Relaxed surfaces of Zr5C4N (R-3m)

Miller indices refer to the conventional cell with roughly a = 3.3 Å, c = 40.6 Å. A slab's termination, or an adsorbate's site, needn't be the most stable one. Unless it was free, the lattice is the bulk crystal's, which may come from another functional.

A (1 0 -1 10) slab (16 C, 4 N and 20 Zr atoms), relaxed in r2SCAN:
40
Lattice="3.3189 0 0 0 16.5689 0 0 0 22.1132" pbc="T T F"
C 0 0.014 7.524
C 0 3.376 7.538
C 0 13.227 7.528
Zr 1.659 1.666 7.609
N 0 6.654 7.627
C 0 9.871 7.594
Zr 1.659 11.598 7.62
Zr 1.659 14.916 7.601
Zr 1.659 4.965 7.651
Zr 1.659 8.29 7.704
Zr 0 0.005 9.884
C 1.659 1.671 9.862
Zr 0 3.297 9.909
C 1.659 5.012 9.861
Zr 0 6.592 9.926
N 1.659 8.285 9.855
Zr 0 9.979 9.904
C 1.659 11.562 9.87
Zr 0 13.275 9.876
C 1.659 14.908 9.856
Zr 1.659 1.657 12.229
Zr 1.659 4.956 12.237
C 0 6.669 12.243
Zr 1.659 8.252 12.209
Zr 1.659 11.639 12.187
Zr 1.659 14.934 12.205
C 0 3.323 12.257
N 0 9.946 12.258
C 0 13.219 12.252
C 0 16.56 12.251
Zr 0 9.941 14.409
Zr 0 3.315 14.512
Zr 0 6.633 14.493
C 1.659 8.36 14.519
N 1.659 11.577 14.486
Zr 0 13.266 14.462
Zr 0 16.565 14.504
C 1.659 1.648 14.589
C 1.659 5.004 14.585
C 1.659 14.855 14.575

A (1 0 -1 10) slab with H added as an adsorbate (32 C, 1 H, 8 N and 40 Zr atoms), relaxed in r2SCAN with the first 40 atoms held:
81
Lattice="6.6378 0 0 0 16.5689 0 0 0 22.1132" pbc="T T F"
C 0 0.014 6.274
C 3.319 0.014 6.274
C 0 3.376 6.288
C 3.319 3.376 6.288
C 0 9.871 6.344
C 3.319 9.871 6.344
C 0 13.227 6.278
C 3.319 13.227 6.278
Zr 1.659 1.666 6.359
Zr 4.978 1.666 6.359
Zr 1.659 4.965 6.401
Zr 4.978 4.965 6.401
N 0 6.654 6.377
N 3.319 6.654 6.377
Zr 1.659 11.598 6.37
Zr 4.978 11.598 6.37
Zr 1.659 14.916 6.351
Zr 4.978 14.916 6.351
Zr 1.659 8.29 6.454
Zr 4.978 8.29 6.454
Zr 0 0.005 8.634
Zr 3.319 0.005 8.634
C 1.659 1.671 8.612
C 4.978 1.671 8.612
C 1.659 5.012 8.611
C 4.978 5.012 8.611
N 1.659 8.285 8.605
N 4.978 8.285 8.605
C 1.659 11.562 8.62
C 4.978 11.562 8.62
Zr 0 13.275 8.626
Zr 3.319 13.275 8.626
C 1.659 14.908 8.606
C 4.978 14.908 8.606
Zr 0 3.297 8.659
Zr 3.319 3.297 8.659
Zr 0 6.592 8.676
Zr 3.319 6.592 8.676
Zr 0 9.979 8.654
Zr 3.319 9.979 8.654
Zr 1.659 11.629 10.934
Zr 4.978 11.628 10.934
Zr 4.978 14.912 10.941
Zr 1.659 1.662 10.986
Zr 4.978 1.655 10.978
C 0.003 3.321 11.017
C 3.316 3.321 11.017
Zr 1.659 4.97 10.981
Zr 4.978 4.977 10.97
C 0 6.669 10.992
C 3.319 6.669 10.992
Zr 1.659 8.259 10.952
Zr 4.978 8.26 10.953
N 3.32 9.948 11.005
N 6.637 9.948 11.005
C 3.32 13.219 11.001
C 6.637 13.219 11.001
Zr 1.659 14.92 10.952
C 0.004 16.562 11.015
C 3.315 16.562 11.015
Zr 3.348 3.353 13.244
Zr 6.608 3.353 13.244
Zr 0.002 6.647 13.238
Zr 3.317 6.647 13.238
Zr 0 9.938 13.159
Zr 3.319 9.938 13.159
N 1.659 11.576 13.241
N 4.978 11.576 13.242
Zr 0.002 13.247 13.208
Zr 3.317 13.247 13.208
Zr 3.349 16.525 13.241
Zr 6.608 16.525 13.241
C 4.978 1.644 13.337
C 1.659 5.009 13.339
C 4.978 4.995 13.328
C 1.659 8.358 13.273
C 4.978 8.357 13.275
C 1.659 14.842 13.325
C 4.978 14.853 13.328
C 1.659 1.636 13.386
H 1.659 1.882 14.485

A (1 0 -1 10) slab with OH added as an adsorbate (32 C, 1 H, 8 N, 1 O and 40 Zr atoms), relaxed in r2SCAN with the first 40 atoms held:
82
Lattice="6.6378 0 0 0 16.5689 0 0 0 22.1132" pbc="T T F"
C 0 0.014 6.274
C 3.319 0.014 6.274
C 0 3.376 6.288
C 3.319 3.376 6.288
C 0 9.871 6.344
C 3.319 9.871 6.344
C 0 13.227 6.278
C 3.319 13.227 6.278
Zr 1.659 1.666 6.359
Zr 4.978 1.666 6.359
Zr 1.659 4.965 6.401
Zr 4.978 4.965 6.401
N 0 6.654 6.377
N 3.319 6.654 6.377
Zr 1.659 11.598 6.37
Zr 4.978 11.598 6.37
Zr 1.659 14.916 6.351
Zr 4.978 14.916 6.351
Zr 1.659 8.29 6.454
Zr 4.978 8.29 6.454
Zr 0 0.005 8.634
Zr 3.319 0.005 8.634
C 1.659 1.671 8.612
C 4.978 1.671 8.612
C 1.659 5.012 8.611
C 4.978 5.012 8.611
N 1.659 8.285 8.605
N 4.978 8.285 8.605
C 1.659 11.562 8.62
C 4.978 11.562 8.62
Zr 0 13.275 8.626
Zr 3.319 13.275 8.626
C 1.659 14.908 8.606
C 4.978 14.908 8.606
Zr 0 3.297 8.659
Zr 3.319 3.297 8.659
Zr 0 6.592 8.676
Zr 3.319 6.592 8.676
Zr 0 9.979 8.654
Zr 3.319 9.979 8.654
N 6.637 9.941 10.934
Zr 1.66 1.654 10.978
Zr 4.978 1.654 10.978
C 0 3.322 11.003
C 3.319 3.323 11.005
Zr 1.658 4.959 10.985
Zr 4.98 4.959 10.986
C 0 6.673 11.001
C 3.32 6.678 10.982
Zr 1.638 8.281 10.99
Zr 5.003 8.282 10.99
N 3.319 9.941 11.018
Zr 1.64 11.611 10.957
Zr 4.996 11.611 10.958
C 0 13.213 11.007
C 3.318 13.21 10.995
Zr 1.658 14.925 10.953
Zr 4.979 14.925 10.953
C 0 16.556 10.998
C 3.319 16.556 10.998
Zr 0.002 6.622 13.246
Zr 3.319 6.64 13.247
Zr 3.316 9.937 13.171
N 1.675 11.584 13.209
N 4.957 11.588 13.206
Zr 3.319 13.249 13.205
Zr 6.637 13.262 13.218
C 1.659 1.648 13.337
C 4.979 1.648 13.337
Zr 0 3.309 13.261
Zr 3.319 3.313 13.259
C 1.661 5.003 13.33
C 4.979 5.002 13.329
C 1.677 8.342 13.263
C 4.968 8.348 13.272
C 1.658 14.854 13.321
C 4.979 14.855 13.321
Zr 0 16.559 13.251
Zr 3.319 16.557 13.252
Zr 6.636 9.948 13.549
O 0.015 10.195 15.503
H 6.324 9.807 16.31

A (1 0 -1 10) slab with OH added as an adsorbate (32 C, 1 H, 8 N, 1 O and 40 Zr atoms), relaxed in r2SCAN with the first 40 atoms held:
82
Lattice="6.6378 0 0 0 16.5689 0 0 0 22.1132" pbc="T T F"
C 0 0.014 6.274
C 3.319 0.014 6.274
C 0 3.376 6.288
C 3.319 3.376 6.288
C 0 9.871 6.344
C 3.319 9.871 6.344
C 0 13.227 6.278
C 3.319 13.227 6.278
Zr 1.659 1.666 6.359
Zr 4.978 1.666 6.359
Zr 1.659 4.965 6.401
Zr 4.978 4.965 6.401
N 0 6.654 6.377
N 3.319 6.654 6.377
Zr 1.659 11.598 6.37
Zr 4.978 11.598 6.37
Zr 1.659 14.916 6.351
Zr 4.978 14.916 6.351
Zr 1.659 8.29 6.454
Zr 4.978 8.29 6.454
Zr 0 0.005 8.634
Zr 3.319 0.005 8.634
C 1.659 1.671 8.612
C 4.978 1.671 8.612
C 1.659 5.012 8.611
C 4.978 5.012 8.611
N 1.659 8.285 8.605
N 4.978 8.285 8.605
C 1.659 11.562 8.62
C 4.978 11.562 8.62
Zr 0 13.275 8.626
Zr 3.319 13.275 8.626
C 1.659 14.908 8.606
C 4.978 14.908 8.606
Zr 0 3.297 8.659
Zr 3.319 3.297 8.659
Zr 0 6.592 8.676
Zr 3.319 6.592 8.676
Zr 0 9.979 8.654
Zr 3.319 9.979 8.654
Zr 1.637 11.638 10.942
Zr 4.997 11.637 10.948
Zr 1.66 1.654 10.982
Zr 4.978 1.654 10.983
C 0 3.32 11.009
C 3.319 3.319 11.008
Zr 1.659 4.958 10.988
Zr 4.979 4.958 10.988
C 0 6.671 11
C 3.319 6.672 10.995
Zr 1.644 8.264 10.977
Zr 4.996 8.266 10.98
N 3.319 9.923 10.978
N -0.001 9.951 11.014
C -0.001 13.208 11.015
C 3.319 13.23 10.974
Zr 1.652 14.924 10.964
Zr 4.987 14.922 10.965
C 0 16.55 11.006
C 3.319 16.553 11.005
Zr 3.316 9.956 13.133
N 1.787 11.567 13.096
N 4.827 11.57 13.109
Zr 3.319 6.634 13.245
Zr 3.317 13.231 13.176
C 1.661 1.64 13.344
C 4.978 1.64 13.343
Zr 0 3.31 13.264
Zr 3.319 3.311 13.263
C 1.663 5.007 13.34
C 4.976 5.006 13.34
Zr 0 6.637 13.254
C 1.639 8.371 13.276
C 5.001 8.375 13.282
Zr 0.01 9.991 13.332
Zr 0.009 13.216 13.346
C 1.64 14.835 13.333
C 4.999 14.832 13.339
Zr 0 16.55 13.263
Zr 3.319 16.552 13.257
O 0.048 11.526 14.966
H 5.865 11.526 15.471

A (1 0 -1 10) slab (32 C, 8 N and 40 Zr atoms), relaxed in r2SCAN with the first 40 atoms held:
80
Lattice="6.6378 0 0 0 16.5689 0 0 0 22.1132" pbc="T T F"
C 0 0.014 6.274
C 3.319 0.014 6.274
C 0 3.376 6.288
C 3.319 3.376 6.288
C 0 9.871 6.344
C 3.319 9.871 6.344
C 0 13.227 6.278
C 3.319 13.227 6.278
Zr 1.659 1.666 6.359
Zr 4.978 1.666 6.359
Zr 1.659 4.965 6.401
Zr 4.978 4.965 6.401
N 0 6.654 6.377
N 3.319 6.654 6.377
Zr 1.659 11.598 6.37
Zr 4.978 11.598 6.37
Zr 1.659 14.916 6.351
Zr 4.978 14.916 6.351
Zr 1.659 8.29 6.454
Zr 4.978 8.29 6.454
Zr 0 0.005 8.634
Zr 3.319 0.005 8.634
C 1.659 1.671 8.612
C 4.978 1.671 8.612
C 1.659 5.012 8.611
C 4.978 5.012 8.611
N 1.659 8.285 8.605
N 4.978 8.285 8.605
C 1.659 11.562 8.62
C 4.978 11.562 8.62
Zr 0 13.275 8.626
Zr 3.319 13.275 8.626
C 1.659 14.908 8.606
C 4.978 14.908 8.606
Zr 0 3.297 8.659
Zr 3.319 3.297 8.659
Zr 0 6.592 8.676
Zr 3.319 6.592 8.676
Zr 0 9.979 8.654
Zr 3.319 9.979 8.654
Zr 1.66 11.634 10.938
Zr 4.979 11.634 10.938
Zr 1.66 1.657 10.98
Zr 4.978 1.657 10.98
C 0.001 3.322 11.006
C 3.319 3.322 11.006
Zr 1.66 4.959 10.986
Zr 4.979 4.959 10.986
C 0.001 6.667 10.992
C 3.32 6.667 10.991
Zr 1.66 8.256 10.958
Zr 4.98 8.256 10.958
N 0.001 9.947 11.01
N 3.32 9.948 11.009
C 0.001 13.221 11.003
C 3.32 13.221 11.003
Zr 1.66 14.93 10.955
Zr 4.979 14.93 10.955
C 0 16.56 11.001
C 3.319 16.56 11.001
Zr 0.002 6.632 13.242
Zr 3.321 6.632 13.242
Zr 0.001 9.938 13.161
Zr 3.32 9.94 13.16
N 1.662 11.579 13.238
N 4.981 11.578 13.237
Zr 0.001 13.265 13.212
Zr 3.32 13.265 13.212
C 1.66 1.65 13.338
C 4.979 1.65 13.338
Zr 0 3.315 13.263
Zr 3.319 3.315 13.263
C 1.662 5.005 13.336
C 4.98 5.005 13.336
C 1.66 8.361 13.269
C 4.98 8.36 13.27
C 1.661 14.856 13.325
C 4.98 14.856 13.326
Zr 0 16.566 13.255
Zr 3.319 16.565 13.255
